Relaxed structures: P63/mmc Ru(0001) on F-43m CdTe(110)

10 cells of Ru(0001) on 2 of CdTe(110), with [1-100] along [1-10]; the film is strained by −1.3% and −3.3% in the plane and +1.2% along its normal. The learned potential PET-MAD placed the film on the substrate, for up to three pairs of terminations. DFT then relaxed up to 6 Å on each side of the interface, with the rest of the substrate held and the rest of the film rigid, and the same atoms of each slab alone.

The strained slab of P63/mmc Ru(0001) alone (Ru60), relaxed in r2SCAN+rVV10:
60
Lattice="4.6152 0 0 0 13.0538 0 0 0 24" pbc="T T F"
Ru 1.129 0.604 6.655
Ru 3.437 1.909 6.655
Ru 1.129 3.215 6.655
Ru 3.437 4.52 6.655
Ru 1.129 5.825 6.655
Ru 3.437 7.131 6.655
Ru 1.129 8.436 6.655
Ru 3.437 9.742 6.655
Ru 1.129 11.047 6.655
Ru 3.437 12.352 6.655
Ru 4.216 0.604 8.738
Ru 1.909 1.909 8.738
Ru 4.217 3.215 8.738
Ru 1.909 4.52 8.738
Ru 4.216 5.826 8.738
Ru 1.909 7.131 8.738
Ru 4.217 8.436 8.738
Ru 1.909 9.742 8.738
Ru 4.217 11.047 8.738
Ru 1.909 12.352 8.738
Ru 1.135 0.604 10.885
Ru 3.442 1.909 10.885
Ru 1.135 3.215 10.885
Ru 3.442 4.52 10.885
Ru 1.135 5.825 10.885
Ru 3.442 7.131 10.885
Ru 1.135 8.436 10.885
Ru 3.442 9.742 10.885
Ru 1.135 11.047 10.885
Ru 3.442 12.352 10.885
Ru 4.215 0.604 13.071
Ru 1.908 1.909 13.071
Ru 4.215 3.215 13.071
Ru 1.908 4.52 13.071
Ru 4.215 5.826 13.071
Ru 1.908 7.131 13.071
Ru 4.215 8.436 13.071
Ru 1.908 9.742 13.071
Ru 4.215 11.047 13.071
Ru 1.908 12.352 13.071
Ru 1.129 0.605 15.239
Ru 3.436 1.91 15.239
Ru 1.129 3.216 15.239
Ru 3.436 4.521 15.239
Ru 1.129 5.827 15.239
Ru 3.436 7.132 15.239
Ru 1.129 8.437 15.239
Ru 3.436 9.743 15.239
Ru 1.129 11.048 15.239
Ru 3.436 12.353 15.239
Ru 4.221 0.605 17.321
Ru 1.914 1.91 17.321
Ru 4.221 3.216 17.321
Ru 1.914 4.521 17.321
Ru 4.221 5.826 17.321
Ru 1.914 7.132 17.321
Ru 4.221 8.437 17.321
Ru 1.914 9.743 17.321
Ru 4.221 11.048 17.321
Ru 1.914 12.353 17.321
